Relaxed surfaces of Ni23B6 (Fm-3m)

Miller indices refer to the conventional cell with roughly a = 10.4 Å. A slab's termination, or an adsorbate's site, needn't be the most stable one. Unless it was free, the lattice is the bulk crystal's, which may come from another functional.

A (111) slab (12 B and 46 Ni atoms), relaxed in r2SCAN:
58
Lattice="7.3025 0 0 -3.6513 6.3242 0 0 0 24.5243" pbc="T T F"
Ni 3.651 0.061 7.115
Ni 1.878 3.132 7.115
Ni 5.424 3.132 7.115
Ni 0 1.441 7.287
Ni -2.403 5.604 7.287
Ni 2.403 5.604 7.287
B 2.001 1.155 7.568
B 5.301 1.155 7.568
B 3.651 4.013 7.568
Ni 0 4.216 7.865
Ni 3.651 2.108 8.328
Ni 0 0 9.297
Ni 2.468 0.003 9.282
Ni 4.834 0.003 9.282
Ni 1.236 2.136 9.282
Ni 6.066 2.136 9.282
Ni 2.419 4.185 9.282
Ni 4.883 4.185 9.282
Ni 0 4.216 10.177
Ni 3.651 2.108 10.71
B 0 2.296 10.91
B -1.663 5.176 10.91
B 1.663 5.176 10.91
Ni 1.235 0.713 11.305
Ni 6.067 0.713 11.305
Ni 3.651 4.898 11.305
Ni -1.743 3.21 11.553
Ni 1.743 3.21 11.553
Ni 0 6.228 11.553
Ni 0 2.204 12.971
Ni -1.743 5.222 12.971
Ni 1.743 5.222 12.971
Ni 2.416 1.395 13.219
Ni 4.886 1.395 13.219
Ni 3.651 3.534 13.219
B -1.663 3.256 13.614
B 1.663 3.256 13.614
B 0 6.137 13.614
Ni 0 0 13.815
Ni 0 4.216 14.348
Ni -1.183 2.105 15.242
Ni 1.183 2.105 15.242
Ni 3.651 2.108 15.228
Ni -2.419 4.247 15.242
Ni 2.419 4.247 15.242
Ni -1.236 6.296 15.242
Ni 1.236 6.296 15.242
Ni 0 0 16.196
Ni 0 4.216 16.659
B 1.65 0.953 16.956
B 5.652 0.953 16.956
B 3.651 4.419 16.956
Ni 3.651 0.667 17.237
Ni 2.404 2.828 17.237
Ni 4.899 2.828 17.237
Ni 0 2.047 17.41
Ni -1.878 5.3 17.41
Ni 1.878 5.3 17.41

A (111) slab with H added as an adsorbate (12 B, 1 H and 46 Ni atoms, net moment 1 μB), relaxed in r2SCAN with the first 29 atoms held:
59
Lattice="7.3025 0 0 -3.6513 6.3242 0 0 0 24.5243" pbc="T T F"
Ni 3.651 0.061 5.865
Ni 1.878 3.132 5.865
Ni 5.424 3.132 5.865
Ni 0 1.441 6.037
Ni -2.403 5.604 6.037
Ni 2.403 5.604 6.037
B 2.001 1.155 6.318
B 5.301 1.155 6.318
B 3.651 4.013 6.318
Ni 0 4.216 6.615
Ni 3.651 2.108 7.078
Ni 0 0 8.047
Ni 2.468 0.003 8.032
Ni 4.834 0.003 8.032
Ni 1.236 2.136 8.032
Ni 6.066 2.136 8.032
Ni 2.419 4.185 8.032
Ni 4.883 4.185 8.032
Ni 0 4.216 8.927
Ni 3.651 2.108 9.46
B 0 2.296 9.66
B -1.663 5.176 9.66
B 1.663 5.176 9.66
Ni 1.235 0.713 10.055
Ni 6.067 0.713 10.055
Ni 3.651 4.898 10.055
Ni -1.743 3.21 10.303
Ni 1.743 3.21 10.303
Ni 0 6.228 10.303
Ni 0 2.195 11.721
Ni -1.748 5.225 11.719
Ni 1.748 5.225 11.719
Ni 2.416 1.399 11.972
Ni 4.887 1.399 11.972
Ni 3.651 3.537 11.973
B -1.661 3.258 12.362
B 1.661 3.258 12.362
B 0 6.136 12.36
Ni 3.651 6.32 12.585
Ni 0 4.218 13.08
Ni -1.178 2.111 14.002
Ni 1.178 2.111 14.002
Ni 3.651 2.092 13.989
Ni -2.421 4.239 13.998
Ni 2.421 4.239 13.998
Ni -1.248 6.298 13.981
Ni 1.248 6.298 13.981
Ni 3.651 6.305 14.963
Ni 0 4.17 15.399
B 1.656 0.951 15.706
B 5.647 0.951 15.706
B 3.651 4.42 15.729
Ni 3.651 0.653 16.022
Ni 2.4 2.824 15.986
Ni 4.902 2.824 15.986
Ni 0 2.009 16.183
Ni -1.866 5.301 16.173
Ni 1.866 5.301 16.173
H 0 5.382 16.639

A (111) slab with H added as an adsorbate (12 B, 1 H and 46 Ni atoms, net moment 1.5 μB), relaxed in r2SCAN with the first 29 atoms held:
59
Lattice="7.3025 0 0 -3.6513 6.3242 0 0 0 24.5243" pbc="T T F"
Ni 3.651 0.061 5.865
Ni 1.878 3.132 5.865
Ni 5.424 3.132 5.865
Ni 0 1.441 6.037
Ni -2.403 5.604 6.037
Ni 2.403 5.604 6.037
B 2.001 1.155 6.318
B 5.301 1.155 6.318
B 3.651 4.013 6.318
Ni 0 4.216 6.615
Ni 3.651 2.108 7.078
Ni 0 0 8.047
Ni 2.468 0.003 8.032
Ni 4.834 0.003 8.032
Ni 1.236 2.136 8.032
Ni 6.066 2.136 8.032
Ni 2.419 4.185 8.032
Ni 4.883 4.185 8.032
Ni 0 4.216 8.927
Ni 3.651 2.108 9.46
B 0 2.296 9.66
B -1.663 5.176 9.66
B 1.663 5.176 9.66
Ni 1.235 0.713 10.055
Ni 6.067 0.713 10.055
Ni 3.651 4.898 10.055
Ni -1.743 3.21 10.303
Ni 1.743 3.21 10.303
Ni 0 6.228 10.303
Ni 0 2.211 11.721
Ni -1.737 5.219 11.721
Ni 1.737 5.219 11.722
Ni 2.412 1.392 11.972
Ni 4.89 1.392 11.972
Ni 3.651 3.539 11.972
B -1.665 3.255 12.364
B 1.665 3.255 12.364
B 0 6.138 12.364
Ni 0 0 12.536
Ni 0 4.216 13.11
Ni -1.186 2.111 13.997
Ni 1.185 2.111 13.997
Ni 3.651 2.108 13.98
Ni -2.416 4.241 13.997
Ni 2.415 4.241 13.998
Ni -1.23 6.295 13.997
Ni 1.229 6.295 13.998
Ni 0 0 14.904
Ni 0 4.216 15.426
B 1.652 0.954 15.68
B 5.649 0.954 15.68
B 3.651 4.415 15.68
Ni 3.651 0.669 16.032
Ni 2.405 2.827 16.032
Ni 4.897 2.827 16.031
Ni 0 2.028 16.151
Ni -1.895 5.31 16.151
Ni 1.895 5.31 16.151
H 3.651 2.108 16.927

A (111) slab with S added as an adsorbate (12 B, 46 Ni and 1 S atoms, net moment 1.4 μB), relaxed in r2SCAN with the first 29 atoms held:
59
Lattice="7.3025 0 0 -3.6513 6.3242 0 0 0 24.5243" pbc="T T F"
Ni 3.651 0.061 5.865
Ni 1.878 3.132 5.865
Ni 5.424 3.132 5.865
Ni 0 1.441 6.037
Ni -2.403 5.604 6.037
Ni 2.403 5.604 6.037
B 2.001 1.155 6.318
B 5.301 1.155 6.318
B 3.651 4.013 6.318
Ni 0 4.216 6.615
Ni 3.651 2.108 7.078
Ni 0 0 8.047
Ni 2.468 0.003 8.032
Ni 4.834 0.003 8.032
Ni 1.236 2.136 8.032
Ni 6.066 2.136 8.032
Ni 2.419 4.185 8.032
Ni 4.883 4.185 8.032
Ni 0 4.216 8.927
Ni 3.651 2.108 9.46
B 0 2.296 9.66
B -1.663 5.176 9.66
B 1.663 5.176 9.66
Ni 1.235 0.713 10.055
Ni 6.067 0.713 10.055
Ni 3.651 4.898 10.055
Ni -1.743 3.21 10.303
Ni 1.743 3.21 10.303
Ni 0 6.228 10.303
Ni -0.002 2.194 11.716
Ni -1.752 5.225 11.716
Ni 1.745 5.224 11.717
Ni 2.415 1.395 11.984
Ni 4.881 1.395 11.974
Ni 3.648 3.529 11.974
B -1.666 3.254 12.357
B 1.656 3.255 12.356
B -0.004 6.131 12.356
Ni 3.647 6.322 12.563
Ni -0.005 4.213 13.061
Ni -1.179 2.103 13.988
Ni 1.182 2.113 14.002
Ni 3.675 2.122 14.031
Ni 2.409 4.247 13.993
Ni -2.42 4.252 13.988
Ni -1.23 6.291 14.002
Ni 1.231 6.287 13.993
Ni 0.031 0.018 14.92
Ni 0.129 4.291 15.382
B 5.614 0.968 15.647
B 3.645 4.378 15.647
B 1.647 0.951 15.705
Ni 3.634 0.642 16.003
Ni 2.373 2.826 16.003
Ni -0.049 2.001 16.227
Ni 4.871 2.812 16.159
Ni -1.943 5.281 16.227
Ni 1.979 5.359 16.202
S -0.77 3.772 17.26

A (111) slab with S added as an adsorbate (12 B, 46 Ni and 1 S atoms, net moment 0.4 μB), relaxed in r2SCAN with the first 29 atoms held:
59
Lattice="7.3025 0 0 -3.6513 6.3242 0 0 0 24.5243" pbc="T T F"
Ni 3.651 0.061 5.865
Ni 1.878 3.132 5.865
Ni 5.424 3.132 5.865
Ni 0 1.441 6.037
Ni -2.403 5.604 6.037
Ni 2.403 5.604 6.037
B 2.001 1.155 6.318
B 5.301 1.155 6.318
B 3.651 4.013 6.318
Ni 0 4.216 6.615
Ni 3.651 2.108 7.078
Ni 0 0 8.047
Ni 2.468 0.003 8.032
Ni 4.834 0.003 8.032
Ni 1.236 2.136 8.032
Ni 6.066 2.136 8.032
Ni 2.419 4.185 8.032
Ni 4.883 4.185 8.032
Ni 0 4.216 8.927
Ni 3.651 2.108 9.46
B 0 2.296 9.66
B -1.663 5.176 9.66
B 1.663 5.176 9.66
Ni 1.235 0.713 10.055
Ni 6.067 0.713 10.055
Ni 3.651 4.898 10.055
Ni -1.743 3.21 10.303
Ni 1.743 3.21 10.303
Ni 0 6.228 10.303
Ni 0 2.145 11.719
Ni -1.793 5.251 11.719
Ni 1.794 5.252 11.719
Ni 2.416 1.395 11.975
Ni 4.887 1.395 11.974
Ni 3.651 3.535 11.974
B -1.678 3.247 12.356
B 1.679 3.247 12.355
B 0 6.155 12.355
Ni 0 0 12.699
Ni 0 4.216 12.883
Ni -1.181 2.102 14.015
Ni 1.18 2.102 14.014
Ni 3.651 2.108 14
Ni -2.421 4.25 14.015
Ni 2.421 4.251 14.014
Ni -1.24 6.295 14.014
Ni 1.24 6.295 14.014
Ni 0 0 15.105
Ni 0 4.216 15.095
B 1.655 0.956 15.737
B 5.647 0.956 15.737
B 3.651 4.412 15.737
Ni 3.651 0.692 16.036
Ni 2.425 2.816 16.036
Ni 4.878 2.816 16.038
Ni 0 2.135 16.254
Ni -1.802 5.257 16.254
Ni 1.801 5.256 16.253
S -0.002 4.215 17.217

A (111) slab with CH3 added as an adsorbate (12 B, 1 C, 3 H and 46 Ni atoms, net moment 0.7 μB), relaxed in r2SCAN with the first 29 atoms held:
62
Lattice="7.3025 0 0 -3.6513 6.3242 0 0 0 24.5243" pbc="T T F"
Ni 3.651 0.061 5.865
Ni 1.878 3.132 5.865
Ni 5.424 3.132 5.865
Ni 0 1.441 6.037
Ni -2.403 5.604 6.037
Ni 2.403 5.604 6.037
B 2.001 1.155 6.318
B 5.301 1.155 6.318
B 3.651 4.013 6.318
Ni 0 4.216 6.615
Ni 3.651 2.108 7.078
Ni 0 0 8.047
Ni 2.468 0.003 8.032
Ni 4.834 0.003 8.032
Ni 1.236 2.136 8.032
Ni 6.066 2.136 8.032
Ni 2.419 4.185 8.032
Ni 4.883 4.185 8.032
Ni 0 4.216 8.927
Ni 3.651 2.108 9.46
B 0 2.296 9.66
B -1.663 5.176 9.66
B 1.663 5.176 9.66
Ni 1.235 0.713 10.055
Ni 6.067 0.713 10.055
Ni 3.651 4.898 10.055
Ni -1.743 3.21 10.303
Ni 1.743 3.21 10.303
Ni 0 6.228 10.303
Ni 0.001 2.178 11.716
Ni -1.764 5.236 11.716
Ni 1.765 5.235 11.717
Ni 2.41 1.392 11.987
Ni 4.883 1.396 11.973
Ni 3.65 3.531 11.973
B -1.669 3.253 12.36
B 1.663 3.253 12.357
B -0.003 6.138 12.357
Ni 0.004 0.002 12.624
Ni -0.003 4.215 13.002
Ni -1.167 2.101 13.995
Ni 1.191 2.111 14.019
Ni 3.682 2.126 14.013
Ni -2.415 4.263 13.995
Ni 2.42 4.253 13.99
Ni -1.228 6.3 14.019
Ni 1.242 6.294 13.99
Ni 0.049 0.028 15.012
Ni 0.061 4.251 15.271
B 5.642 0.953 15.681
B 3.646 4.409 15.681
B 1.647 0.951 15.765
Ni 3.651 0.652 15.993
Ni 2.39 2.836 15.993
Ni 4.891 2.824 16.073
Ni -0.041 2.109 16.238
Ni -1.846 5.235 16.238
Ni 1.904 5.316 16.16
C -1.292 3.47 17.585
H -0.275 3.064 17.851
H -1.135 4.553 17.851
H 5.313 3.068 18.328

A (111) slab with CH3 added as an adsorbate (12 B, 1 C, 3 H and 46 Ni atoms, net moment 5.5 μB), relaxed in r2SCAN with the first 29 atoms held:
62
Lattice="7.3025 0 0 -3.6513 6.3242 0 0 0 24.5243" pbc="T T F"
Ni 3.651 0.061 5.865
Ni 1.878 3.132 5.865
Ni 5.424 3.132 5.865
Ni 0 1.441 6.037
Ni -2.403 5.604 6.037
Ni 2.403 5.604 6.037
B 2.001 1.155 6.318
B 5.301 1.155 6.318
B 3.651 4.013 6.318
Ni 0 4.216 6.615
Ni 3.651 2.108 7.078
Ni 0 0 8.047
Ni 2.468 0.003 8.032
Ni 4.834 0.003 8.032
Ni 1.236 2.136 8.032
Ni 6.066 2.136 8.032
Ni 2.419 4.185 8.032
Ni 4.883 4.185 8.032
Ni 0 4.216 8.927
Ni 3.651 2.108 9.46
B 0 2.296 9.66
B -1.663 5.176 9.66
B 1.663 5.176 9.66
Ni 1.235 0.713 10.055
Ni 6.067 0.713 10.055
Ni 3.651 4.898 10.055
Ni -1.743 3.21 10.303
Ni 1.743 3.21 10.303
Ni 0 6.228 10.303
Ni 0 2.214 11.719
Ni -1.734 5.217 11.719
Ni 1.734 5.217 11.719
Ni 2.411 1.392 11.973
Ni 4.892 1.392 11.973
Ni 3.651 3.54 11.973
B -1.659 3.258 12.365
B 1.659 3.258 12.365
B 0 6.132 12.365
Ni 0 0 12.512
Ni 0 4.216 13.117
Ni -1.19 2.116 13.997
Ni 1.19 2.116 13.997
Ni 3.651 2.108 13.984
Ni -2.413 4.236 13.997
Ni 2.413 4.236 13.997
Ni -1.224 6.296 13.997
Ni 1.224 6.296 13.997
Ni 0 0 14.872
Ni 0 4.216 15.44
B 1.648 0.951 15.653
B 5.655 0.951 15.653
B 3.651 4.422 15.653
Ni 3.651 0.668 16.055
Ni 0 2.016 16.148
Ni 2.404 2.828 16.055
Ni 4.898 2.828 16.055
Ni -1.905 5.316 16.148
Ni 1.905 5.316 16.148
C 3.651 2.108 17.608
H 3.651 1.082 18.028
H 2.762 2.621 18.028
H 4.54 2.621 18.028

A (111) slab with H2O added as an adsorbate (12 B, 2 H, 46 Ni and 1 O atoms, net moment 0.9 μB), relaxed in r2SCAN with the first 29 atoms held:
61
Lattice="7.3025 0 0 -3.6513 6.3242 0 0 0 24.5243" pbc="T T F"
Ni 3.651 0.061 5.865
Ni 1.878 3.132 5.865
Ni 5.424 3.132 5.865
Ni 0 1.441 6.037
Ni -2.403 5.604 6.037
Ni 2.403 5.604 6.037
B 2.001 1.155 6.318
B 5.301 1.155 6.318
B 3.651 4.013 6.318
Ni 0 4.216 6.615
Ni 3.651 2.108 7.078
Ni 0 0 8.047
Ni 2.468 0.003 8.032
Ni 4.834 0.003 8.032
Ni 1.236 2.136 8.032
Ni 6.066 2.136 8.032
Ni 2.419 4.185 8.032
Ni 4.883 4.185 8.032
Ni 0 4.216 8.927
Ni 3.651 2.108 9.46
B 0 2.296 9.66
B -1.663 5.176 9.66
B 1.663 5.176 9.66
Ni 1.235 0.713 10.055
Ni 6.067 0.713 10.055
Ni 3.651 4.898 10.055
Ni -1.743 3.21 10.303
Ni 1.743 3.21 10.303
Ni 0 6.228 10.303
Ni -0.001 2.199 11.718
Ni -1.748 5.224 11.718
Ni 1.75 5.227 11.724
Ni 2.414 1.394 11.969
Ni 4.886 1.391 11.971
Ni 3.647 3.537 11.972
B -1.664 3.256 12.358
B 1.662 3.257 12.368
B 0.001 6.135 12.367
Ni 0.003 0.002 12.579
Ni 0 4.216 13.073
Ni -1.186 2.108 13.99
Ni 1.18 2.099 13.991
Ni 3.651 2.109 13.976
Ni -2.418 4.243 13.99
Ni 2.414 4.25 14.021
Ni -1.244 6.296 13.99
Ni 1.237 6.291 14.019
Ni 3.618 6.304 14.953
Ni 0.026 4.229 15.384
B 1.634 0.943 15.718
B 5.639 0.969 15.698
B 3.659 4.399 15.698
Ni 3.636 0.675 15.978
Ni 2.401 2.812 15.984
Ni 4.902 2.83 15.996
Ni -0.005 2.046 16.145
Ni -1.88 5.296 16.145
Ni 1.894 5.309 16.302
H 1.084 4.133 18.261
O 1.387 5.055 18.262
H 0.573 5.577 18.338

A (111) slab with NH3 added as an adsorbate (12 B, 3 H, 1 N and 46 Ni atoms, net moment 0.7 μB), relaxed in r2SCAN with the first 29 atoms held:
62
Lattice="7.3025 0 0 -3.6513 6.3242 0 0 0 24.5243" pbc="T T F"
Ni 3.651 0.061 5.865
Ni 1.878 3.132 5.865
Ni 5.424 3.132 5.865
Ni 0 1.441 6.037
Ni -2.403 5.604 6.037
Ni 2.403 5.604 6.037
B 2.001 1.155 6.318
B 5.301 1.155 6.318
B 3.651 4.013 6.318
Ni 0 4.216 6.615
Ni 3.651 2.108 7.078
Ni 0 0 8.047
Ni 2.468 0.003 8.032
Ni 4.834 0.003 8.032
Ni 1.236 2.136 8.032
Ni 6.066 2.136 8.032
Ni 2.419 4.185 8.032
Ni 4.883 4.185 8.032
Ni 0 4.216 8.927
Ni 3.651 2.108 9.46
B 0 2.296 9.66
B -1.663 5.176 9.66
B 1.663 5.176 9.66
Ni 1.235 0.713 10.055
Ni 6.067 0.713 10.055
Ni 3.651 4.898 10.055
Ni -1.743 3.21 10.303
Ni 1.743 3.21 10.303
Ni 0 6.228 10.303
Ni -0.001 2.199 11.718
Ni -1.747 5.223 11.718
Ni 1.75 5.226 11.724
Ni 2.414 1.394 11.969
Ni 4.885 1.39 11.972
Ni 3.646 3.535 11.972
B -1.664 3.255 12.358
B 1.661 3.257 12.366
B 0.001 6.134 12.366
Ni 0.004 0.002 12.577
Ni 0 4.216 13.077
Ni -1.184 2.108 13.988
Ni 1.182 2.1 13.989
Ni 3.65 2.107 13.983
Ni -2.418 4.244 13.988
Ni 2.418 4.25 14.02
Ni -1.241 6.297 13.989
Ni 1.239 6.292 14.019
Ni 3.625 6.308 14.953
Ni 0.011 4.222 15.388
B 1.635 0.944 15.715
B 5.639 0.969 15.695
B 3.659 4.399 15.696
Ni 3.635 0.672 15.983
Ni 2.4 2.811 15.984
Ni 4.903 2.83 16
Ni -0.009 2.045 16.145
Ni -1.883 5.293 16.145
Ni 1.88 5.302 16.28
N 1.672 5.187 18.252
H 0.87 4.603 18.463
H 1.518 6.107 18.648
H 2.496 4.773 18.673
